Relaxed structures: amorphous Ge40Ga15Si5S40

A learned potential made each cell by melting and quenching, and set its density. DFT then relaxed only the atoms.

A cell of the glass (12 Ga, 32 Ge, 32 S and 4 Si atoms), relaxed in r2SCAN-D3:
80
Lattice="12.363 0 0 0 12.363 0 0 0 12.363" pbc="T T T"
Si 0.937 2.041 0.182
S 3.928 10.701 0.373
Ge 9.477 9.53 0.604
S 11.183 2.406 0.659
S 11.011 11.292 0.691
Ge 8.735 5.435 0.772
Ga 6.436 6.38 0.836
S 6.348 8.481 1.728
Ga 7.574 2.248 1.786
S 2.001 1.329 1.862
S 5.245 2.332 1.962
S 4.321 5.608 2.017
Ge 10.724 0.615 2.289
Ga 4.463 9.792 2.288
S 2.409 8.632 2.529
Ge 8.259 9.144 2.751
Ga 8.723 4.145 2.875
S 0.823 5.222 2.917
Si 4.995 3.998 3.241
S 11.592 9.534 3.311
Ge 8.346 0.631 3.422
Ga 2.603 6.5 3.425
Ge 0.48 1.417 3.489
S 8.914 7.492 4.183
Ge 1.321 9.818 4.211
Ge 7.349 10.851 4.215
S 6.769 4.49 4.325
S 5.104 10.608 4.259
Ge 0.082 3.745 4.453
S 3.452 3.407 4.604
Si 10.645 8.525 4.894
Ge 10.018 3.898 4.97
Ge 4.615 1.247 5.13
Ga 1.135 12.089 5.059
Ge 9.301 1.558 5.523
S 3.178 6.855 5.632
S 11.787 6.965 5.71
Ga 11.18 12.303 5.919
Ga 1.313 8.186 6.022
S 2.93 0.186 6.353
S 10.113 10.083 6.392
Ge 7.772 10.214 6.532
Ga 3.135 4.717 6.601
Ge 6.872 5.644 6.592
S 0.892 3.966 6.656
Ge 9.236 5.083 7.048
Ge 5.605 2.16 7.289
Ge 7.508 7.926 7.373
Ge 7.974 1.522 7.632
Ge 12.359 1.87 7.603
Ge 5.191 4.46 7.941
Ge 9.918 7.322 8.074
S 0.788 9.086 8.104
Ga 7.603 11.682 8.476
Ga 2.041 0.77 8.576
Ge 9.017 3.371 8.807
S 4.274 9.931 8.875
S 4.335 1.341 9.149
Ge 2.177 10.634 9.256
S 11.16 2.757 9.357
S 2.553 6.483 9.402
Ge 5.469 11.671 9.718
Ge 1.1 4.653 9.888
S 9.126 10.743 9.893
Si 1.085 7.873 9.951
Ge 6.887 8.146 9.982
S 8.761 6.798 10.123
Ge 5.65 4.465 10.449
S 12.101 6.549 10.971
S 0.859 0.587 11.052
Ge 10.643 0.694 11.144
Ge 8.059 3.986 11.075
S 5.35 6.687 11.147
S 1.347 9.576 11.133
Ge 7.576 10.194 11.51
Ge 4.362 2.486 11.699
S 7.949 1.841 11.908
S 2.116 3.772 11.978
Ga 10.023 7.267 12.021
Ge 5.716 11.988 12.193

A cell of the glass (12 Ga, 32 Ge, 32 S and 4 Si atoms), relaxed in r2SCAN-D3:
80
Lattice="12.363 0 0 0 12.363 0 0 0 12.363" pbc="T T T"
Ge 2.562 0.333 0.217
Ga 12.064 2.8 0.174
Ge 1.822 4.196 0.246
S 0.278 7.59 0.787
S 9.988 3.44 0.885
Ge 6.603 6.324 0.89
S 6.285 10.603 0.906
S 7.191 1.754 1.116
S 0.727 1.126 1.488
Ge 5.197 2.746 1.482
S 9.462 8.626 1.527
Ge 7.283 8.564 1.938
Ge 3.996 11.392 2.122
S 2.623 4.927 2.213
Ge 5.999 4.775 2.77
Ga 1.006 8.195 2.915
S 4.334 1.253 3.052
S 0.681 10.433 3.143
Ge 10.778 11.079 3.122
Ge 10.029 3.328 3.228
Ga 0.898 1.622 3.8
Ge 1.739 3.877 4.007
Ge 11.857 4.775 4.096
Ge 10.912 1.153 4.181
Ga 7.988 4.34 4.171
Ge 6.427 9.15 4.197
Ge 3.011 7.661 4.32
S 11.772 7.11 4.374
Ge 4.045 9.937 4.442
S 7.717 0.259 4.53
Ge 4.744 5.877 4.706
S 8.598 6.456 4.808
S 10.227 10.074 5.155
Ge 8.084 10.571 5.337
S 2.101 0.358 5.362
Ga 3.996 1.7 5.369
Si 6.715 7.158 5.483
Ge 3.43 4.041 5.819
Ge 1.127 7.225 6.033
S 11.232 4.091 6.247
S 7.153 3.601 6.256
Ga 7.314 1.262 6.504
Ge 11.127 1.685 6.61
S 0.707 9.439 6.648
Ga 4.852 10.608 6.667
S 5.123 0.586 7.026
Ga 1.104 1.115 7.344
S 6.986 7.743 7.577
Ge 7.029 10.04 7.574
Ga 12.147 5.785 7.668
Ge 9.133 1.69 8.089
Ge 2.326 3.26 8.079
Ga 8.662 4.066 8.304
S 3.654 8.71 8.321
Si 1.737 9.606 8.438
Ge 9.737 6.315 8.488
S 1.907 11.708 8.908
S 10.599 10.886 9.047
S 0.888 4.533 9.189
Ge 5.558 4.892 9.266
S 4.106 2.98 9.673
S 0.575 8.392 9.912
Ge 9.933 0.413 10.034
Ge 7 10.224 10.118
S 6.27 0.11 10.421
S 7.396 3.838 10.352
Ge 4.802 8.827 10.422
S 11.955 1.521 10.544
S 10.133 6.29 10.837
Ge 11.456 10.02 11.015
Ga 0.828 11.905 11.059
Ge 5.094 6.453 11.228
S 2.789 6.053 11.381
Ge 9.313 8.63 11.543
Si 1.771 7.926 11.75
Ge 3.518 2.55 11.928
Ga 8.458 5.175 11.946
S 3.164 9.485 11.942
S 9.359 12.117 12.17
Si 7.22 12.347 12.298

A cell of the glass (12 Ga, 32 Ge, 32 S and 4 Si atoms), relaxed in r2SCAN-D3:
80
Lattice="12.363 0 0 0 12.363 0 0 0 12.363" pbc="T T T"
Ge 5.745 7.436 0.01
S 3.333 3.735 0.07
S 0.693 1.746 0.451
Ge 11.657 8.125 0.653
Ge 1.137 6.365 0.815
Ga 10.765 2.256 0.882
Ge 5.733 3.38 1.12
S 10.098 0.143 1.327
S 9.632 5.581 1.622
S 0.191 10.042 1.558
S 6.094 11.457 1.645
Ga 3.525 11.696 1.562
Ga 6.671 9.215 1.659
Ge 2.324 9.358 1.676
Ga 2.087 2.997 1.871
Ge 10.93 4.028 2.59
S 0.921 4.828 2.629
S 8.719 8.879 2.795
S 4.978 4.737 2.938
S 3.23 1.539 3.088
Ge 8.476 6.553 3.307
S 5.146 8.271 3.369
Ga 6.604 11.862 3.873
Ge 6.067 6.289 4.36
Ga 4.53 2.993 4.495
Ge 8.306 10.271 4.643
S 4.377 11.414 4.66
S 10.198 11.437 4.748
S 9.985 6.265 5.025
Ge 6.525 1.612 5.057
Ge 10.659 3.941 5.143
Si 4.359 9.337 5.121
S 2.201 9.29 5.179
S 8.603 2.58 5.389
Ge 2.163 11.618 5.9
S 3.539 6.395 6.042
S 0.992 4.199 6.146
Ge 1.258 7.159 6.115
Ga 9.799 0.732 6.265
Ga 3.319 4.053 6.327
Ge 7.995 8.938 6.64
S 11.985 1.101 6.815
Ge 6.759 5.258 7.027
Ge 8.903 6.675 7.061
Ge 5.572 9.063 7.182
Ge 6.142 0.705 7.4
Si 0.089 2.994 7.669
Ge 4.921 6.834 7.999
Ge 8.407 0.152 8.165
S 2.692 10.976 8.186
S 10.668 3.94 8.282
S 11.261 10.228 8.276
Ge 4.992 11.147 8.407
Ge 9.007 10.155 8.471
Ga 10.964 6.241 8.555
Ge 0.917 7.332 8.696
Ge 3.596 3.748 8.765
S 7.498 3.877 8.85
Ge 5.714 2.464 9.118
Ge 1.703 2.345 9.288
Ge 3.059 6.099 9.508
Ga 1.723 12.342 9.864
S 6.266 8.087 10.299
Ga 8.473 8.662 10.305
Ge 12.02 10.978 10.345
Ge 8.704 0.93 10.456
S 9.637 6.581 10.567
Ga 8.346 4.731 10.815
Ge 0.574 8.708 10.835
Ge 5.432 11.361 10.948
S 6.479 1.333 11.042
S 9.778 2.865 11.198
Si 1.43 3.267 11.416
S 3.449 0.099 11.513
S 0.221 4.997 11.532
S 2.806 9.088 11.55
Si 9.98 11.644 11.745
Ge 3.322 6.825 11.904
S 8.904 9.837 12.201
S 6.638 5.192 12.296

A cell of the glass (12 Ga, 32 Ge, 32 S and 4 Si atoms), relaxed in r2SCAN-D3:
80
Lattice="12.363 0 0 0 12.363 0 0 0 12.363" pbc="T T T"
Ge 4.296 8.968 0.199
S 3.194 11.024 0.219
S 8.967 0.901 0.474
Ge 1.017 10.727 0.524
Ge 6.746 0.658 0.8
Ga 2.105 3.709 0.836
Ge 2.345 7.587 0.771
Ge 6.051 4.463 0.865
S 10.602 6.692 1.377
Ge 8.385 9.434 1.465
S 3.354 2.04 1.774
Ge 10.628 4.242 1.882
S 10.374 10.543 2.003
S 7.95 3.958 2.054
Si 9.774 0.176 2.304
S 11.492 1.46 2.492
S 0.836 4.479 2.549
Ge 4.566 8.646 2.643
Si 9.104 7.536 2.718
Ga 1.472 6.622 2.941
Ge 6.576 9.922 3.057
Ge 1.001 10.615 3.221
Ge 6.335 12.297 3.19
Ga 7.6 5.765 3.439
S 8.434 0.545 3.934
Ge 0.709 0.657 3.938
Ga 5.302 6.589 3.91
Ge 2.939 2.092 3.997
Ge 3.313 10.178 4.168
Ge 4.321 0.076 4.677
Ge 4.205 4.319 4.826
Ge 9.724 8.483 4.902
S 9.211 4.926 5.027
Ge 12.106 9.355 5.017
S 6.144 2.944 5.288
Ge 1.329 7.367 5.321
Ga 7.324 9.403 5.338
S 0.498 3.924 5.828
S 11.72 0.679 5.959
S 5.402 7.7 5.985
Si 3.352 8.592 6.05
Ge 8.428 3.126 6.243
Ga 10.006 6.6 6.439
Ge 0.054 5.927 6.945
Ga 4.914 12.021 7.047
S 3.762 4.588 7.064
Ge 12.261 10.915 7.073
Si 0.238 2.352 7.191
Ge 8.7 12.23 7.199
S 6.835 10.639 7.314
Ga 5.665 3.545 7.482
S 2.063 1.565 7.879
S 10.164 10.412 7.974
S 7.686 4.274 8.338
Ge 8.362 6.646 8.385
Ga 2.893 8.822 8.444
S 5.322 1.47 8.491
S 11.211 2.799 8.72
S 3.527 11.087 8.76
Ge 1.38 11.991 8.916
Ge 1.106 6.134 9.234
S 8.866 0.655 9.517
Ge 0.583 8.552 9.523
S 4.436 7.496 9.619
Ge 3.506 5.29 9.864
S 10.023 7.044 9.931
Ga 6.728 7.653 10.029
Ga 6.727 0.88 10.146
Ge 12.259 4.152 10.328
Ge 10.007 11.079 10.33
Ge 12.286 0.063 11.156
S 1.329 2.708 11.3
Ge 7.955 9.689 11.281
S 6.282 11.393 11.5
S 5.968 2.299 11.813
S 10.398 3.928 11.756
Ga 9.404 6.001 11.789
S 7.136 6.17 11.895
S 0.548 8.589 11.983
S 3.133 5.593 12.335

A cell of the glass (12 Ga, 32 Ge, 32 S and 4 Si atoms), relaxed in r2SCAN-D3:
80
Lattice="12.363 0 0 0 12.363 0 0 0 12.363" pbc="T T T"
S 1.993 1.554 0.224
Ge 1.343 9.908 0.731
S 6.034 1.838 0.899
Ge 8.256 2.835 0.901
S 5.39 6.518 0.895
S 8.44 7.94 1.038
S 5.568 10.087 1.081
S 2.21 5.08 1.161
S 11.405 3.179 1.481
Si 6.413 8.19 1.658
Ge 1.405 12.256 1.708
S 11.693 7.072 1.856
S 9.143 0.861 2.089
Ga 3.538 6.625 2.189
Ga 0.196 4.993 2.304
Ge 11.412 0.48 2.629
S 2.773 8.807 2.712
Ga 9.681 7.152 2.922
Si 4.66 9.771 2.991
S 11.018 10.644 3.143
S 9.12 4.914 3.348
Ge 7.19 0.159 3.508
S 3.831 2.439 3.736
Ge 2.701 0.4 3.805
S 6.181 8.469 3.783
Ge 6.476 4.94 3.952
S 4.029 5.885 4.253
S 4.485 11.412 4.311
Ge 6.129 2.392 4.446
S 12.021 1.755 4.549
Ge 0.236 4.826 4.713
Ga 2.693 4.227 4.99
Ge 10.214 8.045 5.139
Ge 10.159 4.587 5.325
S 0.086 7.196 5.315
Ge 10.764 10.507 5.386
Ge 8.855 12.322 5.537
Ga 1.292 0.516 5.813
Ge 10.095 2.138 5.752
Ge 6.842 5.634 6.41
Ge 0.596 10.626 6.636
Ge 9.196 6.446 6.715
Ge 2.886 8.546 6.721
Ge 6.176 1.878 6.987
S 6.314 10.101 7.045
S 3.592 4.206 7.075
Ga 2.308 2.171 7.274
Ge 4.573 6.438 7.342
Ge 0.548 6.065 7.518
S 8.073 0.6 7.68
S 7.176 3.788 7.874
S 10.723 2.546 7.958
Ge 4.531 9.514 8.305
Ge 4.223 1.317 8.457
Ge 10.792 6.771 8.545
S 11.505 11.165 8.49
S 1.676 7.916 8.647
Ga 7.329 11.073 8.747
Ge 0.501 2.347 8.827
Ga 10.753 9.106 9.34
Ga 9.003 3.623 9.361
S 4.946 6.092 9.612
Ge 4.034 11.55 9.597
S 8.489 9.508 9.921
Ge 0.366 0.091 10.001
S 4.678 2.655 10.234
Ge 3.077 7.339 10.439
Ge 5.344 8.344 10.385
Ge 0.129 4.04 10.492
Ge 10.338 5.335 10.51
S 6.108 11.782 10.655
S 8.287 1.938 10.865
Si 6.193 1.571 11.197
Ga 2.284 11.472 11.303
Ga 1.454 5.863 11.439
S 11.186 0.632 11.612
S 11.259 9.299 11.623
Ga 11.648 6.99 11.92
Si 12.353 2.366 12.142
Ge 9.09 10.174 12.203

A cell of the glass (12 Ga, 32 Ge, 32 S and 4 Si atoms), relaxed in r2SCAN-D3:
80
Lattice="12.363 0 0 0 12.363 0 0 0 12.363" pbc="T T T"
Ga 5.917 0.489 0.288
S 3.672 1.125 0.33
S 2.762 4.744 0.345
S 5.711 10.445 0.261
S 6.297 5.569 0.571
S 10.886 8.121 0.877
Ge 12.092 1.731 1.061
Ga 3.629 9.737 1.211
Ge 0.753 7.157 1.442
Si 4.418 5.649 1.526
Ga 1.307 3.508 1.668
S 0.674 12.017 1.67
S 3.967 7.618 2.239
S 6.891 0.839 2.302
Ge 8.114 2.77 2.264
S 12.211 5.213 2.343
Ga 2.768 0.637 2.416
Ge 10.457 1.933 2.944
Ge 7.195 9.771 3.117
S 3.542 10.98 3.231
S 4.566 4.476 3.334
S 0.799 8.303 3.51
S 9.451 10.401 3.491
Ga 2.816 2.75 3.874
S 7.959 5.869 4.174
Ge 6.895 3.758 4.341
Ga 1.026 4.581 4.299
Ge 10.597 12.171 4.313
Ge 10.784 8.392 4.386
Ga 5.529 11.095 4.517
S 11.138 3.488 4.676
Ge 6.841 7.802 4.701
Ge 1.747 6.969 5.122
Ge 4.328 7.51 5.348
S 5.78 0.66 5.736
S 0.706 0.932 5.733
Ge 3.975 1.975 6.023
S 9.578 0.775 6.11
S 11.687 9.637 6.154
Si 11.3 2.027 6.28
Ge 9.604 6.349 6.252
S 4.641 9.653 6.32
S 8.007 8.145 6.828
Si 0.518 8.096 6.955
Ge 7.526 2.922 7.275
Ge 4.79 6.135 7.313
Ge 2.311 0.757 7.368
Ge 5.122 3.691 7.479
Ga 3.127 10.765 7.662
S 11.371 3.188 7.989
S 11.64 6.734 7.993
Ge 7.013 6.566 8.218
Ge 8.763 4.837 8.289
S 1.826 8.922 8.51
S 11.501 11.712 8.915
Ga 3.326 7.111 8.955
S 7.952 11.414 9.043
Ge 8.317 1.383 9.124
S 1.919 5.311 9.27
Ga 11.693 1.539 9.576
Ge 1.747 1.595 9.644
S 4.371 11.298 9.567
Ge 5.348 3.817 9.986
Si 9.805 11.148 10.039
S 10.149 8.983 10.126
Ga 0.106 6.438 10.158
Ge 2.998 3.625 10.425
Ge 5.861 9.623 10.372
Ge 5.955 6.207 10.696
Ge 9.32 5.271 10.843
Ge 6.735 1.979 10.878
S 4.166 7.706 10.983
Ga 2.71 12.193 10.956
S 11.481 4.773 11.256
Ge 12.204 8.654 11.445
Ge 10.367 1.685 11.569
Ge 8.872 7.803 11.822
S 9.768 11.874 12.036
Ge 8.462 3.22 12.124
Ge 1.533 10.522 12.316
